Relaxed structures: I-42d CuInSe2(110) on I-42d ZnSnAs2(110)

1 cell of CuInSe2(110) on 1 of ZnSnAs2(110), with [1-11] along [1-11]; the film is strained by +1.1% and +0.8% in the plane and −0.7% along its normal. The learned potential PET-MAD placed the film on the substrate, for up to three pairs of terminations. DFT then relaxed up to 6 Å on each side of the interface, with the rest of the substrate held and the rest of the film rigid, and the same atoms of each slab alone.

The interface (22 As, 11 Cu, 11 In, 22 Se, 11 Sn and 11 Zn atoms), relaxed in r2SCAN+rVV10:
88
Lattice="7.1687 0 0 -2.3937 6.7572 0 0 0 57.6" pbc="T T F"
As 2.604 0.789 7.067
As 4.857 4.075 7.122
Sn -2.019 6.585 7.75
Zn 2.673 3.09 7.785
Zn 3.506 0.043 9.248
As 1.245 4.325 9.301
Sn -1.184 3.351 9.374
As 5.871 0.737 9.507
As 2.344 0.762 11.336
Sn 2.394 3.385 11.458
Zn -2.385 6.745 11.476
As 4.849 4.293 11.564
As 6.03 0.924 13.424
Sn 3.584 0 13.521
Zn -1.197 3.379 13.521
As 1.136 4.144 13.619
As 4.72 4.144 15.492
Sn 0 0 15.59
Zn 2.388 3.379 15.59
As 2.445 0.924 15.687
As 1.248 4.303 17.561
Zn 3.584 0 17.658
Sn -1.197 3.379 17.658
As 5.917 0.765 17.756
As 2.333 0.765 19.63
Zn 0 0 19.727
Sn 2.388 3.379 19.727
As 4.833 4.303 19.824
As 6.03 0.924 21.698
Sn 3.584 0 21.795
Zn -1.197 3.379 21.795
As 1.136 4.144 21.893
As 4.724 4.145 23.763
Sn 7.167 0 23.861
As 2.44 0.933 23.946
Zn 2.392 3.387 23.86
As 1.245 4.315 25.829
Zn 3.577 0.009 25.904
Sn 5.965 3.395 25.944
As 5.902 0.776 26.017
As 2.332 0.757 27.869
Sn 2.472 3.35 27.927
Zn -2.368 6.714 27.919
As 4.907 4.277 28.167
Se 6.091 0.9 29.975
Cu -1.088 3.341 29.976
In 1.221 6.724 29.972
Se 1.228 4.073 30.14
Se 4.81 4.038 31.936
Cu 2.503 3.281 32.038
In -2.263 6.651 32.078
Se 2.56 0.862 32.199
Se 1.366 4.239 33.952
In -1.074 3.281 34.084
Cu 1.307 6.653 34.095
Se 5.995 0.662 34.208
Se 2.413 0.662 35.991
In 2.508 3.283 36.109
Cu -2.286 6.666 36.11
Se 4.949 4.244 36.228
Se 6.145 0.868 38.021
Cu -1.087 3.289 38.143
In 1.31 6.661 38.14
Se 1.218 4.04 38.257
Se 4.801 4.04 40.053
Cu 2.496 3.287 40.172
In -2.274 6.662 40.171
Se 2.562 0.866 40.29
Se 1.363 4.246 42.083
In -1.077 3.283 42.202
Cu 1.3 6.668 42.205
Se 5.999 0.661 42.319
Se 2.413 0.662 44.115
In 2.508 3.283 44.232
Cu -2.286 6.666 44.234
Se 4.949 4.244 44.351
Se 6.148 0.865 46.13
Cu -1.094 3.287 46.295
In 1.311 6.697 46.269
Se 1.208 4.071 46.377
Se 4.686 4.009 48.149
In -2.271 6.592 48.268
Se 2.508 0.924 48.375
Cu 2.259 3.403 48.464
In -0.598 3.122 49.679
Cu 1.619 6.411 49.675
Se 6.059 0.682 50.385
Se 1.468 4.25 50.542

The strained slab of I-42d CuInSe2(110) alone (11 Cu, 11 In and 22 Se atoms), relaxed in r2SCAN+rVV10:
44
Lattice="7.1687 0 0 -2.3937 6.7572 0 0 0 34.56" pbc="T T F"
Se 1.236 3.936 6.916
Se 6.129 0.817 7.06
Cu -0.755 3.078 7.756
In 1.605 6.271 7.75
Cu 2.322 3.471 8.979
Se 4.728 4.074 9.072
In -2.222 6.69 9.176
Se 2.547 0.987 9.302
Se 1.331 4.252 11.066
In -1.11 3.277 11.183
Cu 1.293 6.685 11.161
Se 5.998 0.661 11.319
Se 2.407 0.667 13.099
In 2.501 3.289 13.217
Cu -2.292 6.671 13.218
Se 4.943 4.25 13.336
Se 6.138 0.873 15.129
In 1.303 6.667 15.248
Cu -1.094 3.295 15.251
Se 1.211 4.045 15.365
Se 4.794 4.046 17.161
Cu 2.489 3.293 17.28
In -2.28 6.667 17.279
Se 2.555 0.871 17.397
Se 1.357 4.252 19.191
In -1.084 3.288 19.31
Cu 1.294 6.673 19.313
Se 5.993 0.666 19.427
Se 2.407 0.667 21.223
In 2.501 3.289 21.34
Cu -2.292 6.671 21.342
Se 4.943 4.25 21.459
Se 6.141 0.87 23.238
Cu -1.101 3.292 23.403
In 1.304 6.702 23.377
Se 1.202 4.076 23.485
Se 4.68 4.014 25.257
In -2.277 6.597 25.376
Se 2.502 0.93 25.483
Cu 2.253 3.409 25.572
In -0.605 3.127 26.787
Cu 1.612 6.417 26.783
Se 6.052 0.687 27.493
Se 1.461 4.255 27.65
